Relaxed structures from a DFT study of the As vacancy at the As core of the 30° Shockley partial in GaAs (F-43m)

They can include metastable forms and reference structures, such as a clean host or a free molecule. Learned potentials proposed many of the starting structures, and made any amorphous part.

The defect in the dipole's cell (As287Ga288, charge -3), relaxed in r2SCAN:
575
Lattice="21.4436 -19.6645 0.9696 20.3312 19.6645 -0.8532 0 0 16.0337" pbc="T T T"
As 12.493 9.381 -0.359
Ga 28.735 10.277 -0.271
As 17.181 6.114 -0.189
As 24.154 6.136 -0.151
Ga 19.501 6.936 -0.15
Ga 26.459 6.964 -0.2
As 19.493 9.393 -0.159
As 26.44 9.417 -0.199
Ga 14.823 10.198 -0.231
As 14.856 12.664 -0.201
Ga 24.211 3.681 -0.101
Ga 21.813 10.219 -0.147
As 21.833 12.675 -0.105
Ga 17.188 13.479 -0.124
Ga 24.153 13.508 -0.123
Ga 15.125 0.358 0.045
As 17.251 15.937 -0.035
As 24.205 15.96 -0.033
Ga 19.584 16.771 -0.002
Ga 12.994 -2.92 0.189
Ga 26.858 -2.857 0.232
As 29.298 -6.942 0.402
As 31.644 -3.585 0.395
Ga 10.734 -6.187 0.478
Ga 31.626 -6.071 0.496
As 10.737 -3.777 0.471
As 8.414 -6.953 0.621
Ga 6.2 -2.875 0.795
Ga 34.001 -2.806 0.866
As 6.412 -0.428 1.081
As 41.195 -0.429 1.121
Ga 4.097 0.403 1.077
Ga 38.917 0.413 1.172
As 4.243 2.869 1.246
As 34.16 -0.362 1.287
Ga 6.611 3.624 1.336
As 6.657 6.101 1.412
Ga 34.486 3.758 1.51
As 34.525 6.199 1.537
Ga 9 6.899 1.554
Ga 11.33 10.239 1.614
As 11.263 2.481 1.655
As 32.186 3.004 1.677
As 13.63 6.001 1.711
Ga 29.908 7.017 1.675
As 29.899 9.453 1.698
Ga 11.115 -0.229 1.795
Ga 13.597 3.478 1.778
As 27.621 6.148 1.794
Ga 15.959 6.874 1.797
As 15.978 9.352 1.783
As 22.987 9.418 1.849
Ga 18.306 10.186 1.84
Ga 25.303 10.263 1.815
As 18.426 2.851 1.893
As 25.377 2.862 1.907
Ga 20.733 3.674 1.91
Ga 27.673 3.691 1.851
As 20.684 6.131 1.858
Ga 22.997 6.959 1.854
As 18.335 12.65 1.881
As 25.336 12.724 1.857
Ga 20.66 13.479 1.904
As 23.213 -0.419 2.039
As 30.039 -0.404 1.953
Ga 18.577 0.399 2.032
Ga 25.511 0.407 2.004
As 20.709 15.936 1.992
Ga 23.032 16.771 1.981
As 16.303 -0.434 2.055
As 18.727 -16.787 2.219
Ga 21.045 -15.961 2.195
Ga 21.103 -6.139 2.249
As 14.121 -3.704 2.243
As 21.045 -3.686 2.175
Ga 16.404 -2.884 2.175
Ga 23.353 -2.871 2.183
As 21.109 -13.504 2.261
Ga 16.501 -12.665 2.313
Ga 23.434 -12.689 2.278
As 16.506 -10.218 2.327
As 23.454 -10.23 2.295
Ga 18.815 -9.404 2.287
Ga 25.784 -9.426 2.348
As 18.794 -6.953 2.259
As 25.772 -6.964 2.309
Ga 14.176 -6.141 2.315
As 28.052 -3.68 2.281
Ga 30.372 -2.819 2.32
Ga 11.891 -9.434 2.441
As 11.892 -7.008 2.445
Ga 28.097 -6.139 2.378
Ga 9.804 -2.514 2.438
Ga 32.166 0.663 2.379
As 30.453 -10.278 2.484
As 32.794 -6.943 2.535
Ga 7.327 -6.05 2.65
As 7.447 -3.578 2.733
Ga 35.135 -6.156 2.759
As 35.189 -3.695 2.849
Ga 37.547 -2.893 2.948
As 2.808 -0.427 2.988
Ga 0.535 0.418 3.037
As 37.78 -0.438 3.162
Ga 7.396 0.327 3.325
Ga 35.5 0.369 3.256
As 7.806 2.769 3.367
As 35.611 2.86 3.465
Ga 10.203 3.505 3.594
As 10.164 6.015 3.578
Ga 33.378 7.013 3.563
As 12.492 9.378 3.641
Ga 31.08 3.862 3.692
As 31.049 6.276 3.683
Ga 12.482 6.891 3.681
Ga 28.742 10.258 3.722
As 14.898 2.804 3.815
As 28.837 2.871 3.842
As 17.175 6.104 3.815
Ga 26.463 6.967 3.803
As 19.486 9.384 3.845
As 26.44 9.417 3.806
Ga 14.82 10.201 3.772
As 14.846 12.67 3.806
As 12.742 -0.474 3.925
As 21.909 2.855 3.925
Ga 17.212 3.645 3.868
Ga 24.209 3.678 3.905
As 24.158 6.134 3.855
Ga 19.495 6.927 3.851
Ga 21.805 10.21 3.855
As 21.819 12.662 3.895
Ga 17.179 13.481 3.887
Ga 24.135 13.491 3.868
As 19.751 -0.418 4.047
Ga 15.023 0.347 3.993
Ga 22.043 0.402 4.033
Ga 28.908 0.389 3.977
As 17.234 15.939 3.985
As 24.168 15.936 3.95
Ga 19.566 16.773 4.012
As 26.625 -0.418 4.052
As 22.185 -16.785 4.193
Ga 17.576 -15.963 4.24
Ga 24.525 -15.962 4.217
As 17.577 -3.69 4.191
As 24.533 -3.693 4.213
Ga 19.871 -2.87 4.167
Ga 26.848 -2.865 4.249
As 17.641 -13.505 4.302
As 24.59 -13.504 4.284
Ga 19.954 -12.685 4.272
As 19.97 -10.229 4.29
Ga 15.351 -9.4 4.341
Ga 22.287 -9.414 4.294
As 15.332 -6.958 4.318
As 22.271 -6.958 4.265
Ga 17.632 -6.137 4.265
Ga 24.59 -6.148 4.295
Ga 12.976 -2.874 4.271
Ga 26.936 -12.72 4.366
As 13.047 -10.218 4.435
As 26.959 -10.247 4.366
As 29.301 -6.944 4.408
Ga 10.722 -6.158 4.431
As 10.708 -3.734 4.401
As 31.658 -3.586 4.4
Ga 29.293 -9.425 4.462
Ga 31.631 -6.073 4.5
As 8.416 -6.967 4.618
Ga 6.145 -2.88 4.741
Ga 34.038 -2.846 4.86
Ga 32.249 0.658 4.863
Ga 3.879 0.426 5.03
As 6.092 -0.458 5.172
As 41.153 -0.424 5.151
Ga 38.867 0.409 5.215
As 4.222 2.869 5.25
As 34.368 -0.429 5.284
Ga 6.616 3.605 5.367
As 6.651 6.089 5.407
Ga 34.506 3.762 5.489
As 34.533 6.202 5.545
As 9.329 -0.527 5.648
As 32.222 2.984 5.641
Ga 8.998 6.882 5.554
Ga 11.328 10.234 5.619
As 11.406 2.757 5.686
As 13.678 6.103 5.719
Ga 29.903 7.031 5.714
As 29.894 9.466 5.719
Ga 13.707 3.632 5.787
Ga 27.665 3.698 5.828
As 27.617 6.154 5.801
Ga 16 6.925 5.804
As 15.998 9.388 5.787
Ga 18.323 10.203 5.847
Ga 25.276 10.222 5.822
As 30.237 -0.347 5.948
Ga 11.597 0.281 5.941
As 18.416 2.848 5.896
As 25.371 2.863 5.916
Ga 20.726 3.665 5.916
As 20.674 6.12 5.863
Ga 22.986 6.942 5.858
As 22.965 9.394 5.855
As 18.345 12.66 5.885
As 25.276 12.667 5.858
Ga 20.667 13.484 5.909
As 16.254 -0.428 6.019
Ga 18.545 0.395 6.021
Ga 25.478 0.407 6.041
As 20.715 15.939 5.995
Ga 23.035 16.777 5.98
As 23.191 -0.421 6.063
As 18.712 -16.79 6.231
Ga 21.033 -15.961 6.207
As 21.042 -3.687 6.188
Ga 16.407 -2.872 6.188
Ga 23.349 -2.873 6.195
As 21.105 -13.503 6.271
Ga 16.506 -12.661 6.32
Ga 23.431 -12.686 6.288
As 16.507 -10.215 6.338
As 23.456 -10.227 6.302
Ga 18.816 -9.404 6.298
As 18.794 -6.954 6.273
As 25.781 -6.956 6.314
Ga 14.167 -6.147 6.326
Ga 21.102 -6.139 6.261
As 14.132 -3.71 6.261
As 28.077 -3.661 6.285
Ga 30.401 -2.782 6.318
Ga 11.88 -9.403 6.447
Ga 25.787 -9.419 6.352
As 11.867 -6.968 6.433
Ga 28.109 -6.126 6.383
Ga 9.53 -2.855 6.375
As 30.454 -10.29 6.486
As 32.791 -6.946 6.544
Ga 7.251 -6.159 6.644
As 7.256 -3.732 6.714
Ga 35.13 -6.156 6.777
As 35.174 -3.693 6.884
Ga 37.526 -2.881 6.97
As 2.773 -0.424 7.022
Ga 7.599 0.319 7.138
Ga 0.517 0.418 7.062
As 37.699 -0.419 7.217
Ga 35.407 0.447 7.343
As 7.803 2.796 7.387
As 35.593 2.907 7.486
Ga 10.179 3.564 7.625
As 10.169 6.059 7.598
Ga 33.372 7.01 7.569
Ga 31.08 3.744 7.679
As 31.068 6.196 7.681
Ga 12.491 6.92 7.697
As 12.498 9.399 7.653
Ga 28.732 10.267 7.734
As 14.924 2.841 7.828
As 28.809 2.894 7.841
As 17.187 6.122 7.825
Ga 26.456 6.958 7.814
As 26.435 9.409 7.814
Ga 14.83 10.209 7.781
As 14.858 12.672 7.814
Ga 28.994 0.448 7.913
As 21.905 2.853 7.934
Ga 17.233 3.663 7.884
Ga 24.208 3.678 7.914
As 24.151 6.131 7.865
Ga 19.505 6.936 7.862
As 19.49 9.392 7.855
Ga 21.807 10.213 7.865
As 21.818 12.667 7.906
Ga 17.19 13.484 7.893
Ga 24.133 13.496 7.879
As 12.79 -0.437 8.021
As 26.695 -0.406 8.029
Ga 15.071 0.383 8
Ga 22.014 0.399 8.046
As 17.25 15.94 7.984
As 24.166 15.945 7.961
Ga 19.582 16.772 8.02
As 19.718 -0.418 8.05
As 22.18 -16.785 8.2
Ga 24.519 -15.959 8.223
As 17.569 -3.688 8.203
As 24.544 -3.685 8.218
Ga 12.934 -2.877 8.235
Ga 19.865 -2.869 8.178
Ga 26.861 -2.857 8.249
Ga 17.576 -15.959 8.255
As 17.64 -13.502 8.312
As 24.589 -13.502 8.293
Ga 19.954 -12.684 8.283
As 19.974 -10.228 8.299
Ga 22.291 -9.412 8.302
As 15.321 -6.961 8.329
As 22.278 -6.956 8.272
Ga 17.623 -6.138 8.274
Ga 24.597 -6.142 8.3
Ga 26.936 -12.716 8.365
As 13.032 -10.209 8.442
As 26.959 -10.244 8.368
Ga 15.344 -9.405 8.352
As 29.3 -6.945 8.414
Ga 10.704 -6.135 8.436
As 10.654 -3.706 8.399
As 31.646 -3.586 8.412
Ga 29.294 -9.426 8.463
Ga 31.628 -6.073 8.51
As 8.402 -6.967 8.622
Ga 6.144 -2.875 8.765
Ga 34.003 -2.807 8.885
As 6.229 -0.424 9.033
Ga 3.975 0.417 9.01
As 41.176 -0.429 9.174
Ga 38.904 0.411 9.21
As 4.235 2.875 9.248
As 34.166 -0.363 9.31
Ga 6.612 3.653 9.352
As 6.649 6.125 9.415
Ga 34.486 3.758 9.53
As 34.525 6.201 9.557
Ga 8.996 6.916 9.567
Ga 11.334 10.248 9.631
As 11.412 2.792 9.697
As 32.185 3.005 9.696
As 13.686 6.119 9.731
Ga 29.907 7.023 9.692
As 29.892 9.461 9.714
As 9.405 -0.535 9.784
Ga 13.719 3.651 9.799
As 27.62 6.15 9.811
Ga 16.009 6.936 9.815
As 16.003 9.398 9.8
Ga 25.276 10.222 9.829
As 18.422 2.853 9.91
As 25.375 2.863 9.924
Ga 20.73 3.668 9.927
Ga 27.672 3.693 9.867
As 20.677 6.123 9.875
Ga 22.988 6.943 9.87
As 22.966 9.396 9.865
Ga 18.328 10.212 9.858
As 18.349 12.67 9.899
As 25.277 12.669 9.867
Ga 20.672 13.492 9.923
As 16.244 -0.417 10.046
As 30.043 -0.403 9.97
Ga 11.609 0.336 10.027
Ga 18.54 0.398 10.038
Ga 25.508 0.408 10.02
As 20.725 15.947 10.012
Ga 23.049 16.784 9.996
As 23.209 -0.419 10.054
As 18.721 -16.789 10.238
Ga 21.037 -15.959 10.214
As 21.05 -3.687 10.191
Ga 16.384 -2.866 10.19
Ga 23.356 -2.871 10.2
As 21.108 -13.503 10.28
Ga 16.502 -12.669 10.331
Ga 23.432 -12.686 10.297
As 16.509 -10.223 10.343
As 23.456 -10.228 10.312
Ga 18.817 -9.407 10.305
As 18.796 -6.956 10.276
As 25.775 -6.962 10.322
Ga 14.149 -6.135 10.329
Ga 21.105 -6.14 10.266
As 14.093 -3.692 10.251
As 28.055 -3.681 10.297
Ga 30.374 -2.819 10.336
Ga 25.785 -9.421 10.358
Ga 28.1 -6.141 10.392
Ga 9.539 -2.843 10.439
Ga 32.169 0.663 10.397
As 30.456 -10.265 10.498
Ga 11.868 -9.38 10.456
As 11.841 -6.934 10.452
As 32.798 -6.936 10.553
Ga 7.251 -6.164 10.653
As 7.268 -3.736 10.724
Ga 35.14 -6.151 10.778
As 35.195 -3.692 10.869
Ga 37.554 -2.892 10.972
As 2.85 -0.416 11.024
Ga 7.575 0.37 11.044
Ga 0.567 0.415 11.078
As 37.784 -0.438 11.202
Ga 35.503 0.368 11.286
As 7.79 2.83 11.367
As 35.613 2.859 11.484
Ga 10.171 3.585 11.631
As 10.166 6.075 11.606
Ga 33.371 7.028 11.574
Ga 31.079 3.865 11.709
As 31.046 6.281 11.701
Ga 12.493 6.924 11.711
As 12.5 9.404 11.664
Ga 28.741 10.256 11.745
As 14.924 2.846 11.841
As 17.189 6.123 11.836
Ga 26.461 6.966 11.822
As 26.437 9.416 11.824
Ga 14.831 10.218 11.794
As 14.856 12.684 11.827
As 21.905 2.855 11.944
As 28.837 2.873 11.859
Ga 17.236 3.665 11.897
Ga 24.207 3.677 11.924
As 24.156 6.132 11.874
Ga 19.506 6.938 11.873
As 19.494 9.395 11.864
Ga 21.812 10.217 11.876
As 21.828 12.672 11.916
Ga 17.192 13.491 11.909
Ga 24.146 13.5 11.893
Ga 15.072 0.392 12.046
Ga 22.033 0.401 12.043
Ga 28.908 0.39 11.992
As 17.253 15.948 12.008
As 24.191 15.952 11.974
Ga 19.591 16.778 12.037
As 12.789 -0.442 12.06
As 19.735 -0.417 12.051
As 26.625 -0.419 12.066
As 22.187 -16.785 12.206
Ga 24.525 -15.963 12.223
As 17.574 -3.689 12.192
As 24.536 -3.695 12.229
Ga 19.869 -2.868 12.176
Ga 17.578 -15.965 12.261
As 17.643 -13.507 12.32
As 24.593 -13.503 12.301
Ga 19.957 -12.688 12.292
As 19.974 -10.231 12.307
Ga 22.291 -9.415 12.312
As 15.326 -6.964 12.318
As 22.274 -6.96 12.282
Ga 24.594 -6.15 12.311
Ga 17.627 -6.138 12.273
Ga 12.934 -2.884 12.259
Ga 26.85 -2.865 12.265
Ga 26.931 -12.696 12.372
As 13.036 -10.197 12.44
As 26.958 -10.23 12.379
Ga 15.349 -9.403 12.35
As 29.304 -6.939 12.426
As 31.66 -3.584 12.418
Ga 29.295 -9.418 12.48
Ga 10.69 -6.103 12.482
Ga 31.633 -6.071 12.519
As 10.637 -3.656 12.472
As 8.401 -6.97 12.636
Ga 6.181 -2.887 12.78
Ga 34.039 -2.846 12.879
Ga 32.245 0.66 12.881
As 6.348 -0.433 13.01
Ga 4.07 0.414 13.023
As 41.196 -0.423 13.195
Ga 38.897 0.41 13.249
As 34.362 -0.429 13.306
As 4.245 2.877 13.25
Ga 6.6 3.679 13.338
As 6.648 6.14 13.417
Ga 34.506 3.765 13.501
As 34.532 6.205 13.551
Ga 8.999 6.908 13.585
Ga 11.332 10.243 13.645
As 11.388 2.792 13.702
As 32.222 2.986 13.658
As 13.68 6.108 13.744
Ga 29.902 7.034 13.734
As 29.892 9.47 13.743
Ga 13.705 3.636 13.811
Ga 27.665 3.699 13.846
As 27.617 6.156 13.821
Ga 16.002 6.931 13.824
As 16.003 9.393 13.808
Ga 25.281 10.229 13.842
As 18.419 2.85 13.924
As 25.371 2.863 13.933
Ga 20.729 3.669 13.939
As 20.677 6.124 13.885
Ga 22.989 6.946 13.878
As 22.97 9.4 13.876
Ga 18.329 10.21 13.867
As 18.357 12.668 13.907
As 25.287 12.678 13.885
Ga 20.683 13.494 13.933
As 30.234 -0.346 13.964
Ga 11.608 0.343 14.048
Ga 18.561 0.397 14.043
As 20.748 15.95 14.021
Ga 23.08 16.788 14.012
As 16.274 -0.428 14.058
As 23.189 -0.422 14.072
Ga 25.476 0.407 14.054
Ga 21.045 -15.965 14.225
As 14.139 -3.73 14.23
As 21.041 -3.687 14.199
Ga 16.411 -2.877 14.187
Ga 23.349 -2.873 14.209
As 18.722 -16.789 14.251
As 21.111 -13.507 14.291
Ga 16.506 -12.661 14.334
Ga 23.437 -12.69 14.307
As 16.507 -10.216 14.349
As 23.459 -10.23 14.322
Ga 18.816 -9.404 14.311
As 18.793 -6.954 14.282
As 25.782 -6.956 14.334
Ga 14.169 -6.163 14.328
Ga 21.102 -6.139 14.274
As 28.076 -3.66 14.303
Ga 30.4 -2.782 14.335
Ga 25.788 -9.42 14.374
Ga 28.109 -6.125 14.401
As 30.456 -10.271 14.512
Ga 11.875 -9.395 14.461
As 11.859 -6.956 14.455
As 32.794 -6.94 14.565
Ga 9.58 -2.867 14.582
Ga 7.264 -6.151 14.67
Ga 35.133 -6.153 14.798
As 7.284 -3.719 14.76
As 35.177 -3.691 14.902
Ga 37.53 -2.88 14.986
As 2.939 -0.415 15.043
Ga 0.635 0.409 15.082
Ga 7.505 0.396 15.056
As 9.689 -0.53 15.202
As 37.698 -0.418 15.23
As 7.756 2.843 15.349
Ga 35.406 0.451 15.357
As 35.595 2.911 15.5
As 10.157 6.033 15.619
Ga 33.375 7.001 15.577
Ga 10.149 3.524 15.675
Ga 31.079 3.742 15.695
As 31.069 6.193 15.698
Ga 12.476 6.894 15.727
Ga 28.991 0.447 15.929
As 14.909 2.809 15.85
As 28.808 2.893 15.857
Ga 17.217 3.656 15.909
As 26.692 -0.407 16.045
As 21.91 2.855 15.953
As 12.869 -0.484 16.056
As 19.734 -0.419 16.068
Ga 22.025 0.4 16.061
As 22.203 -16.788 16.217
Ga 24.539 -15.972 16.236
As 17.572 -3.692 16.209
As 24.541 -3.686 16.235
Ga 19.867 -2.87 16.19
Ga 17.58 -15.957 16.271
As 17.64 -13.499 16.328
As 24.598 -13.512 16.313
Ga 19.955 -12.683 16.298
As 19.973 -10.227 16.314
Ga 22.29 -9.411 16.319
As 15.326 -6.965 16.337
As 22.275 -6.955 16.288
Ga 17.627 -6.141 16.283
Ga 24.596 -6.144 16.319
Ga 26.94 -12.718 16.394
As 13.038 -10.222 16.444
As 26.96 -10.245 16.395
Ga 15.346 -9.408 16.364
Ga 29.292 -9.421 16.489
